Relaxed structures from a DFT study of Ti substituting for Al at the Σ3 (112)[1-10] symmetric tilt grain boundary in L12 Al3Sc

They can include metastable forms and reference structures, such as a clean host or a free molecule. Learned potentials proposed many of the starting structures, and made any amorphous part.

A periodic cell (Al179Sc60Ti), relaxed in r2SCAN with the first 40 atoms held:
240
Lattice="11.5587 7.0782 0 -11.5587 7.0782 0 0 0 25.6101" pbc="T T T"
Sc 0 2.244 0.125
Sc 0 9.322 0.125
Al -7.167 4.613 0.354
Al -4.392 4.613 0.354
Al 4.392 4.613 0.354
Al 7.167 4.613 0.354
Al -1.486 4.699 0.416
Al 1.485 4.699 0.416
Al -1.486 11.777 0.416
Al 1.485 11.777 0.416
Sc -2.957 2.21 0.86
Sc 2.957 2.21 0.86
Al -5.78 9.195 0.866
Al 5.779 9.195 0.866
Sc -2.957 9.288 0.86
Sc 2.957 9.288 0.86
Al -10.169 7.025 1.826
Al -1.39 7.025 1.826
Al 1.39 7.025 1.826
Al 10.169 7.025 1.826
Al -7.186 6.944 1.862
Al -4.374 6.944 1.862
Al 4.373 6.943 1.862
Al 7.185 6.943 1.862
Al -5.78 4.835 23.697
Sc -2.883 4.805 23.654
Sc 2.883 4.805 23.654
Al 5.779 4.835 23.697
Sc -2.883 11.883 23.654
Sc 2.883 11.883 23.654
Al 0 4.733 23.753
Al 0 11.811 23.753
Al -9.997 7.127 24.718
Al -1.562 7.127 24.718
Al 1.562 7.127 24.718
Al 9.997 7.127 24.718
Al -7.208 7.172 24.718
Al -4.351 7.172 24.718
Al 4.351 7.172 24.718
Al 7.208 7.172 24.718
Al -2.9 4.581 2.746
Al 2.902 4.578 2.743
Al -2.899 11.657 2.744
Al 2.902 11.66 2.745
Sc -5.779 4.57 2.781
Sc 0 4.622 2.78
Sc 5.78 4.569 2.781
Sc 0.002 11.701 2.781
Al -1.422 2.228 3.408
Al 1.423 2.228 3.409
Al -1.422 9.304 3.407
Al 1.423 9.307 3.409
Al -7.222 9.287 3.471
Al -4.336 9.287 3.471
Al 4.336 9.287 3.467
Al 7.224 9.288 3.469
Al -0.001 6.994 4.35
Sc -8.671 6.98 4.365
Al -5.779 6.973 4.359
Sc -2.886 6.981 4.366
Sc 2.883 6.978 4.354
Al 5.78 6.976 4.353
Sc 8.678 6.979 4.355
Al 0.004 14.071 4.351
Al -7.221 4.631 5.234
Al -4.333 4.631 5.232
Al -1.445 4.636 5.223
Al 1.445 4.633 5.22
Al 4.334 4.625 5.226
Al 7.229 4.626 5.224
Al -1.441 11.713 5.221
Al 1.449 11.712 5.223
Al -2.882 2.272 5.985
Sc 0 2.269 5.979
Al 2.886 2.272 5.994
Sc -5.778 9.332 6.003
Al -2.882 9.349 5.993
Sc 0.002 9.348 5.979
Sc 5.78 9.338 5.993
Al 2.884 9.351 5.986
Al 4.332 6.979 6.848
Al 7.23 6.98 6.848
Al -10.109 6.986 6.872
Al -7.225 6.976 6.878
Al -4.332 6.976 6.878
Al -1.445 6.988 6.871
Al 1.436 6.984 6.861
Al 10.126 6.985 6.861
Al -0.003 4.635 7.742
Al 5.78 4.621 7.736
Al 0.006 11.713 7.742
Al -5.777 4.623 7.768
Sc -2.891 4.634 7.764
Sc 2.892 4.634 7.752
Sc -2.889 11.712 7.752
Sc 2.896 11.712 7.765
Al -1.432 2.264 8.48
Al 1.439 2.268 8.491
Al -7.223 9.34 8.495
Al -4.335 9.341 8.498
Al -1.435 9.346 8.491
Al 1.435 9.345 8.482
Al 4.332 9.325 8.465
Al 7.229 9.325 8.467
Sc 5.781 6.978 9.333
Al -8.648 6.988 9.398
Sc -5.778 7.002 9.375
Al -2.907 6.989 9.4
Sc -0.018 7.002 9.387
Al 2.885 6.982 9.36
Al 8.678 6.983 9.358
Sc 0.022 14.08 9.386
Al 1.456 4.712 10.334
Al 4.312 4.709 10.341
Al 7.251 4.709 10.339
Al -1.451 11.791 10.332
Al -1.502 4.706 10.372
Al 1.507 11.783 10.371
Al -7.194 4.684 10.476
Al -4.359 4.684 10.477
Sc -2.89 2.273 10.854
Sc 2.887 2.325 10.891
Al -5.777 9.429 10.949
Sc -2.884 9.405 10.891
Sc 2.894 9.352 10.854
Al 5.781 9.359 10.881
Al -0.002 2.351 10.952
Al 0.005 9.431 10.952
Al -9.999 7.027 11.915
Al -7.218 7.006 11.941
Al -4.338 7.006 11.941
Al -1.556 7.026 11.914
Al 1.516 7.042 11.894
Al 4.31 7.011 11.885
Al 7.254 7.012 11.885
Al 10.048 7.04 11.893
Ti 5.782 4.779 12.714
Sc 0.014 4.813 12.909
Sc -0.009 11.891 12.908
Al 1.465 2.344 13.247
Al -1.48 2.372 13.226
Al -1.46 9.423 13.247
Al -7.196 9.478 13.241
Al -4.359 9.478 13.241
Al 1.485 9.45 13.227
Al 4.386 9.518 13.172
Al 7.177 9.516 13.172
Sc 2.949 4.824 13.636
Sc -2.946 11.904 13.636
Sc -2.957 4.849 13.664
Al -5.778 4.938 13.685
Sc 2.959 11.927 13.665
Al -10.179 7.097 14.636
Al -1.375 7.099 14.636
Al 1.405 7.109 14.618
Al 4.419 7.11 14.608
Al 7.145 7.109 14.607
Al 10.159 7.11 14.616
Al -7.189 7.178 14.691
Al -4.366 7.178 14.691
Al -2.906 2.471 15.538
Al 2.909 9.549 15.54
Sc -0.012 2.433 15.595
Al 2.891 2.475 15.572
Sc -5.777 9.543 15.62
Sc 0.015 9.51 15.595
Al -2.888 9.553 15.572
Sc 5.781 9.551 15.576
Al -1.425 4.826 16.214
Al 1.421 4.832 16.199
Al 4.349 4.836 16.236
Al 7.213 4.837 16.235
Al -1.417 11.911 16.197
Al 1.43 11.906 16.213
Al -7.225 4.839 16.285
Al -4.331 4.841 16.285
Sc 2.896 7.157 17.14
Al 5.781 7.161 17.142
Sc 8.665 7.158 17.138
Al -0.007 0.066 17.152
Al 0.009 7.145 17.155
Sc -8.679 7.16 17.173
Al -5.778 7.161 17.175
Sc -2.877 7.161 17.172
Al -1.453 2.43 18.025
Al 1.442 2.43 18.032
Al -7.229 9.516 18.044
Al -4.328 9.515 18.046
Al -1.439 9.509 18.03
Al 1.452 9.507 18.027
Al 4.333 9.517 18.021
Al 7.225 9.517 18.022
Sc -5.779 4.817 18.807
Al -2.881 4.802 18.797
Sc 0 4.797 18.778
Al 2.885 4.802 18.778
Sc 5.78 4.816 18.789
Al -2.884 11.88 18.778
Sc 0.003 11.876 18.777
Al 2.882 11.881 18.797
Al -10.123 7.17 19.677
Al -7.233 7.184 19.672
Al -4.324 7.185 19.672
Al -1.434 7.171 19.676
Al 1.447 7.167 19.667
Al 4.328 7.181 19.654
Al 7.232 7.181 19.653
Al 10.114 7.169 19.666
Al 5.779 9.548 20.547
Al -0.003 2.446 20.553
Sc -2.895 2.454 20.564
Sc 2.89 2.456 20.57
Sc -2.89 9.534 20.57
Al 0.004 9.525 20.553
Sc 2.895 9.532 20.565
Al -5.779 9.553 20.559
Al -7.228 4.844 21.28
Al -4.329 4.844 21.278
Al -1.431 4.821 21.285
Al 1.433 4.823 21.281
Al 4.33 4.847 21.273
Al 7.23 4.847 21.271
Al -1.433 11.901 21.281
Al 1.432 11.9 21.284
Sc -5.778 7.199 22.144
Sc 5.78 7.2 22.134
Sc -0.002 0.089 22.209
Al -8.657 7.195 22.188
Al -2.901 7.195 22.188
Sc 0.003 7.168 22.209
Al 2.904 7.195 22.187
Al 8.655 7.195 22.185
Al -1.494 2.38 23.174
Al 1.492 2.38 23.178
Al -1.494 9.458 23.177
Al 1.493 9.458 23.175
Al -7.201 9.492 23.286
Al -4.36 9.493 23.285
Al 4.359 9.491 23.28
Al 7.199 9.492 23.279

A periodic cell (Al179Sc60Ti), relaxed in r2SCAN with the first 40 atoms held:
240
Lattice="11.5587 7.0782 0 -11.5587 7.0782 0 0 0 25.6101" pbc="T T T"
Sc 0 2.244 0.125
Sc 0 9.322 0.125
Al -7.167 4.613 0.354
Al -4.392 4.613 0.354
Al 4.392 4.613 0.354
Al 7.167 4.613 0.354
Al -1.486 4.699 0.416
Al 1.485 4.699 0.416
Al -1.486 11.777 0.416
Al 1.485 11.777 0.416
Sc -2.957 2.21 0.86
Sc 2.957 2.21 0.86
Al -5.78 9.195 0.866
Al 5.779 9.195 0.866
Sc -2.957 9.288 0.86
Sc 2.957 9.288 0.86
Al -10.169 7.025 1.826
Al -1.39 7.025 1.826
Al 1.39 7.025 1.826
Al 10.169 7.025 1.826
Al -7.186 6.944 1.862
Al -4.374 6.944 1.862
Al 4.373 6.943 1.862
Al 7.185 6.943 1.862
Al -5.78 4.835 23.697
Sc -2.883 4.805 23.654
Sc 2.883 4.805 23.654
Al 5.779 4.835 23.697
Sc -2.883 11.883 23.654
Sc 2.883 11.883 23.654
Al 0 4.733 23.753
Al 0 11.811 23.753
Al -9.997 7.127 24.718
Al -1.562 7.127 24.718
Al 1.562 7.127 24.718
Al 9.997 7.127 24.718
Al -7.208 7.172 24.718
Al -4.351 7.172 24.718
Al 4.351 7.172 24.718
Al 7.208 7.172 24.718
Al -2.893 4.577 2.743
Al 2.908 4.578 2.746
Al -2.894 11.652 2.745
Al 2.907 11.651 2.742
Sc -5.773 4.566 2.775
Sc 0.008 4.621 2.779
Sc 5.786 4.566 2.78
Sc 0.007 11.694 2.776
Al -1.413 2.224 3.4
Al 1.432 2.228 3.405
Al -1.412 9.299 3.41
Al 1.431 9.301 3.411
Al -7.214 9.284 3.468
Al -4.326 9.284 3.472
Al 4.343 9.281 3.469
Al 7.232 9.283 3.465
Sc -8.666 6.971 4.35
Al 0.011 14.065 4.343
Al -5.769 6.968 4.352
Sc -2.87 6.973 4.357
Al 0.016 6.987 4.358
Sc 2.897 6.971 4.369
Al 5.792 6.967 4.354
Sc 8.687 6.973 4.35
Al -7.212 4.619 5.221
Al -4.317 4.621 5.22
Al -1.424 4.635 5.221
Al 1.462 4.631 5.224
Al 4.348 4.62 5.235
Al 7.24 4.621 5.232
Al -1.433 11.703 5.221
Al 1.457 11.702 5.217
Al -2.861 2.263 5.974
Sc 0.019 2.267 5.965
Al 2.899 2.265 5.981
Sc -5.763 9.323 5.997
Al -2.864 9.34 5.99
Sc 0.018 9.341 5.983
Al 2.899 9.341 5.985
Sc 5.797 9.325 5.986
Al 7.253 6.969 6.847
Al 10.147 6.973 6.849
Al -10.097 6.973 6.853
Al -7.217 6.962 6.852
Al -4.309 6.966 6.856
Al -1.412 6.982 6.878
Al 1.463 6.974 6.887
Al 4.353 6.959 6.875
Al -5.76 4.61 7.736
Sc -2.865 4.63 7.747
Al 0.033 4.644 7.746
Al 0.017 11.699 7.741
Sc 2.909 11.693 7.747
Sc 2.921 4.619 7.773
Al 5.798 4.596 7.768
Sc -2.884 11.702 7.777
Al -1.393 2.263 8.451
Al 1.462 2.257 8.466
Al -7.216 9.303 8.461
Al -4.311 9.302 8.465
Al -1.417 9.332 8.489
Al 1.457 9.33 8.489
Al 4.351 9.31 8.452
Al 7.261 9.336 8.457
Sc -5.767 6.966 9.328
Sc 5.847 6.979 9.332
Al 8.732 7.005 9.331
Al -8.638 6.956 9.371
Al -2.878 6.984 9.366
Sc 0.059 6.999 9.448
Sc 0.044 14.069 9.374
Al 3.005 6.946 9.458
Al -1.449 4.728 10.341
Al -7.177 4.669 10.441
Al -4.339 4.683 10.423
Al 1.514 4.699 10.368
Al -1.487 11.804 10.375
Al 1.508 11.778 10.355
Al 7.166 4.703 10.517
Al 4.322 4.769 10.708
Sc -2.81 2.336 10.818
Sc 2.895 2.27 10.844
Sc 2.911 9.367 10.849
Al 5.794 9.384 10.826
Al 0.03 2.362 10.928
Al -5.792 9.35 10.886
Sc -2.893 9.383 10.854
Al 0.014 9.445 10.958
Al 7.518 7.057 11.804
Al -9.976 7.018 11.911
Al -7.206 6.968 11.911
Al -4.354 6.981 11.904
Al -1.597 7.038 11.911
Al 10.135 7.064 11.887
Al 1.948 6.954 11.992
Ti 4.911 7.066 12.211
Sc 0.008 4.85 12.908
Sc 0.012 11.884 12.926
Al 7.146 9.476 13.125
Al -1.466 2.383 13.213
Al 1.474 2.365 13.219
Al -1.485 9.445 13.224
Al 1.481 9.413 13.221
Al -7.2 9.47 13.174
Al -4.396 9.52 13.17
Al 4.319 9.562 13.167
Sc -2.985 4.838 13.645
Sc -2.969 11.934 13.638
Sc 2.951 4.81 13.71
Al -5.809 4.932 13.684
Sc 2.938 11.938 13.688
Al 5.731 4.837 13.761
Al -10.185 7.118 14.634
Al -1.412 7.111 14.626
Al 10.144 7.121 14.609
Al 7.076 7.151 14.587
Al 1.363 7.097 14.652
Al -7.207 7.183 14.683
Al -4.39 7.187 14.663
Al 4.231 7.183 14.761
Al -2.932 2.479 15.522
Al -2.915 9.567 15.547
Sc -0.021 2.444 15.583
Al 2.871 2.466 15.566
Sc -0.015 9.518 15.587
Sc -5.805 9.566 15.589
Al 2.867 9.576 15.584
Sc 5.744 9.553 15.562
Al -1.45 4.836 16.209
Al 1.4 4.833 16.239
Al -1.447 11.922 16.198
Al 1.4 11.921 16.218
Al -4.359 4.847 16.27
Al 4.3 4.833 16.331
Al -7.244 4.851 16.293
Al 7.2 4.853 16.27
Sc 8.633 7.175 17.128
Al -0.031 0.081 17.152
Sc -8.696 7.169 17.179
Al -5.797 7.177 17.164
Sc -2.904 7.173 17.162
Al -0.026 7.157 17.164
Sc 2.85 7.174 17.205
Al 5.742 7.171 17.163
Al -1.474 2.439 18.019
Al 1.419 2.438 18.034
Al -7.244 9.529 18.043
Al -4.349 9.531 18.034
Al -1.463 9.525 18.027
Al 1.424 9.527 18.039
Al 4.314 9.536 18.044
Al 7.199 9.53 18.018
Sc -5.793 4.832 18.808
Al -2.9 4.809 18.789
Sc -0.021 4.806 18.786
Al 2.863 4.808 18.815
Sc 5.769 4.825 18.826
Al -2.896 11.898 18.789
Sc -0.018 11.89 18.778
Al 2.865 11.892 18.801
Al -10.14 7.18 19.678
Al -7.245 7.192 19.672
Al -4.339 7.194 19.666
Al -1.456 7.182 19.676
Al 1.42 7.181 19.689
Al 4.314 7.194 19.675
Al 7.222 7.195 19.66
Al 10.098 7.183 19.665
Sc -2.91 2.464 20.564
Al -0.018 2.45 20.552
Sc 2.878 2.46 20.572
Sc -2.907 9.543 20.568
Al -0.015 9.535 20.558
Sc 2.88 9.542 20.579
Al -5.791 9.557 20.563
Al 5.766 9.56 20.553
Al -1.443 4.827 21.285
Al 1.418 4.826 21.29
Al 4.323 4.85 21.286
Al -7.236 4.853 21.281
Al -4.337 4.853 21.277
Al 7.224 4.854 21.281
Al -1.443 11.91 21.281
Al 1.419 11.908 21.287
Sc -5.785 7.204 22.144
Sc 5.775 7.205 22.138
Sc -0.009 0.094 22.212
Al -8.663 7.199 22.192
Al -2.91 7.201 22.189
Sc -0.009 7.173 22.213
Al 2.896 7.2 22.195
Al 8.648 7.201 22.187
Al -1.5 2.382 23.176
Al 1.487 2.382 23.18
Al -1.499 9.46 23.179
Al 1.488 9.46 23.182
Al -7.205 9.493 23.288
Al -4.363 9.495 23.289
Al 4.356 9.493 23.289
Al 7.194 9.494 23.291

A periodic cell (Al179Sc60Ti), relaxed in r2SCAN with the first 40 atoms held:
240
Lattice="11.5587 7.0782 0 -11.5587 7.0782 0 0 0 25.6101" pbc="T T T"
Sc 0 2.244 0.125
Sc 0 9.322 0.125
Al -7.167 4.613 0.354
Al -4.392 4.613 0.354
Al 4.392 4.613 0.354
Al 7.167 4.613 0.354
Al -1.486 4.699 0.416
Al 1.485 4.699 0.416
Al -1.486 11.777 0.416
Al 1.485 11.777 0.416
Sc -2.957 2.21 0.86
Sc 2.957 2.21 0.86
Al -5.78 9.195 0.866
Al 5.779 9.195 0.866
Sc -2.957 9.288 0.86
Sc 2.957 9.288 0.86
Al -10.169 7.025 1.826
Al -1.39 7.025 1.826
Al 1.39 7.025 1.826
Al 10.169 7.025 1.826
Al -7.186 6.944 1.862
Al -4.374 6.944 1.862
Al 4.373 6.943 1.862
Al 7.185 6.943 1.862
Al -5.78 4.835 23.697
Sc -2.883 4.805 23.654
Sc 2.883 4.805 23.654
Al 5.779 4.835 23.697
Sc -2.883 11.883 23.654
Sc 2.883 11.883 23.654
Al 0 4.733 23.753
Al 0 11.811 23.753
Al -9.997 7.127 24.718
Al -1.562 7.127 24.718
Al 1.562 7.127 24.718
Al 9.997 7.127 24.718
Al -7.208 7.172 24.718
Al -4.351 7.172 24.718
Al 4.351 7.172 24.718
Al 7.208 7.172 24.718
Al -2.9 4.585 2.747
Al 2.901 4.58 2.742
Al -2.899 11.66 2.743
Al 2.902 11.664 2.746
Sc -5.778 4.575 2.782
Sc 0 4.625 2.777
Sc 5.779 4.571 2.774
Sc 0.002 11.703 2.778
Al -1.42 2.23 3.404
Al 1.425 2.232 3.408
Al -1.425 9.308 3.406
Al 1.421 9.31 3.404
Al -7.22 9.29 3.471
Al -4.337 9.292 3.472
Al 4.336 9.292 3.465
Al 7.224 9.293 3.466
Al -0.004 6.997 4.348
Sc 2.881 6.982 4.349
Al 5.78 6.98 4.346
Sc 8.68 6.985 4.35
Al 0.005 14.075 4.349
Sc -8.67 6.986 4.366
Al -5.779 6.983 4.361
Sc -2.887 6.988 4.367
Al -7.222 4.639 5.234
Al -4.332 4.639 5.232
Al -1.444 4.643 5.221
Al 1.442 4.641 5.214
Al 4.334 4.631 5.219
Al 7.228 4.632 5.218
Al -1.44 11.721 5.216
Al 1.448 11.72 5.221
Al -2.879 2.278 5.978
Sc 0.005 2.278 5.973
Al 2.892 2.276 6.001
Sc -5.778 9.347 6.011
Sc 5.781 9.344 5.99
Al -2.889 9.355 6.001
Sc -0.004 9.356 5.972
Al 2.882 9.357 5.979
Al 4.324 6.987 6.841
Al 7.237 6.988 6.841
Al -10.117 6.991 6.865
Al -7.231 7.002 6.882
Al -4.326 7.002 6.881
Al -1.437 6.992 6.866
Al 1.438 6.994 6.86
Al 10.124 6.996 6.86
Al -0.004 4.645 7.741
Sc 2.887 4.642 7.732
Al 5.78 4.636 7.738
Sc -2.884 11.721 7.734
Al 0.007 11.723 7.742
Al -5.778 4.631 7.755
Sc -2.892 4.645 7.761
Sc 2.896 11.722 7.762
Al -1.433 2.274 8.473
Al 1.444 2.278 8.474
Al 4.327 9.334 8.456
Al 7.234 9.334 8.457
Al -1.44 9.355 8.475
Al 1.435 9.354 8.474
Al -7.18 9.376 8.57
Al -4.378 9.378 8.572
Sc 5.78 7.007 9.302
Al -8.65 6.995 9.396
Sc -5.779 6.996 9.357
Al -2.906 6.995 9.397
Sc -0.007 7.011 9.395
Al 2.904 6.973 9.371
Al 8.657 6.973 9.371
Sc 0.009 14.09 9.395
Al 1.477 4.725 10.327
Al -1.474 11.804 10.329
Al -1.493 4.713 10.359
Al 4.375 4.673 10.388
Al 7.186 4.674 10.388
Al 1.496 11.791 10.357
Al -7.201 4.697 10.483
Al -4.354 4.697 10.486
Sc -2.887 2.295 10.842
Sc 2.891 9.373 10.842
Sc 2.823 2.317 10.885
Al -0.023 2.37 10.939
Sc -2.821 9.396 10.886
Al 0.026 9.448 10.94
Al 5.781 9.364 10.879
Ti -5.777 9.468 11.172
Al -9.997 7.024 11.922
Al -7.198 7.028 11.915
Al -4.359 7.027 11.914
Al -1.558 7.024 11.923
Al 1.563 7.038 11.892
Al 4.349 6.991 11.872
Al 7.21 6.989 11.87
Al 9.996 7.037 11.893
Sc 0.013 4.819 12.904
Sc -0.008 11.898 12.906
Al -1.488 2.365 13.225
Al 1.494 9.444 13.226
Al 4.392 9.515 13.156
Al 7.171 9.514 13.157
Al 1.416 2.349 13.254
Al -7.333 9.363 13.274
Al -4.225 9.361 13.275
Al -1.412 9.425 13.253
Al 5.78 4.812 13.465
Sc 2.973 4.807 13.609
Sc -2.972 11.884 13.604
Al -5.778 4.937 13.673
Sc -2.958 4.852 13.653
Sc 2.961 11.929 13.652
Al -10.174 7.1 14.646
Al -1.38 7.1 14.646
Al 1.403 7.09 14.609
Al 10.159 7.092 14.609
Al 4.377 7.156 14.624
Al 7.185 7.155 14.624
Al -7.179 7.125 14.736
Al -4.376 7.125 14.737
Al -2.91 2.471 15.544
Al 2.911 9.547 15.545
Sc -0.029 2.415 15.611
Al 2.867 2.459 15.581
Sc -5.779 9.529 15.587
Al -2.866 9.538 15.58
Sc 0.03 9.493 15.612
Sc 5.781 9.547 15.572
Al -1.423 4.819 16.22
Al 1.422 4.815 16.191
Al 4.339 4.825 16.242
Al 7.222 4.826 16.24
Al -1.419 11.893 16.19
Al 1.426 11.898 16.219
Al -7.228 4.828 16.295
Al -4.329 4.829 16.295
Sc 2.894 7.147 17.143
Al 5.781 7.149 17.138
Sc 8.665 7.149 17.143
Al -0.012 0.054 17.16
Sc -8.688 7.145 17.193
Sc -2.869 7.147 17.192
Al 0.013 7.133 17.161
Al -5.778 7.158 17.196
Al -1.458 2.423 18.034
Al 1.431 2.418 18.044
Al -7.23 9.51 18.033
Al -4.329 9.509 18.034
Al -1.431 9.497 18.042
Al 1.459 9.499 18.034
Al 4.337 9.507 18.027
Al 7.221 9.507 18.03
Sc -5.779 4.807 18.819
Al -2.88 4.791 18.803
Sc 0.003 4.787 18.781
Al 2.884 4.794 18.782
Sc 5.779 4.808 18.785
Al -2.883 11.872 18.782
Sc -0.001 11.866 18.78
Al 2.88 11.869 18.803
Al -10.124 7.161 19.685
Al -7.233 7.176 19.677
Al -4.325 7.177 19.677
Al -1.434 7.162 19.684
Al 1.447 7.161 19.672
Al 4.329 7.174 19.655
Al 7.23 7.174 19.655
Al 10.112 7.163 19.671
Sc -2.898 2.45 20.569
Al -0.004 2.441 20.558
Sc 2.892 2.45 20.568
Al -5.779 9.549 20.558
Sc -2.891 9.529 20.567
Al 0.004 9.519 20.557
Sc 2.898 9.527 20.568
Al 5.779 9.544 20.555
Al -7.228 4.839 21.285
Al -4.329 4.84 21.283
Al -1.429 4.815 21.288
Al 1.434 4.819 21.283
Al 4.33 4.842 21.274
Al 7.229 4.843 21.271
Al -1.434 11.897 21.283
Al 1.429 11.893 21.288
Sc -5.779 7.198 22.144
Sc 5.78 7.197 22.137
Sc -0.002 0.087 22.213
Al -8.657 7.194 22.192
Al -2.901 7.194 22.191
Sc 0.003 7.165 22.213
Al 2.904 7.192 22.187
Al 8.655 7.192 22.187
Al -1.494 2.379 23.176
Al 1.492 2.38 23.177
Al -1.493 9.458 23.177
Al 1.494 9.457 23.176
Al -7.201 9.492 23.285
Al -4.36 9.493 23.285
Al 4.359 9.49 23.282
Al 7.198 9.492 23.283
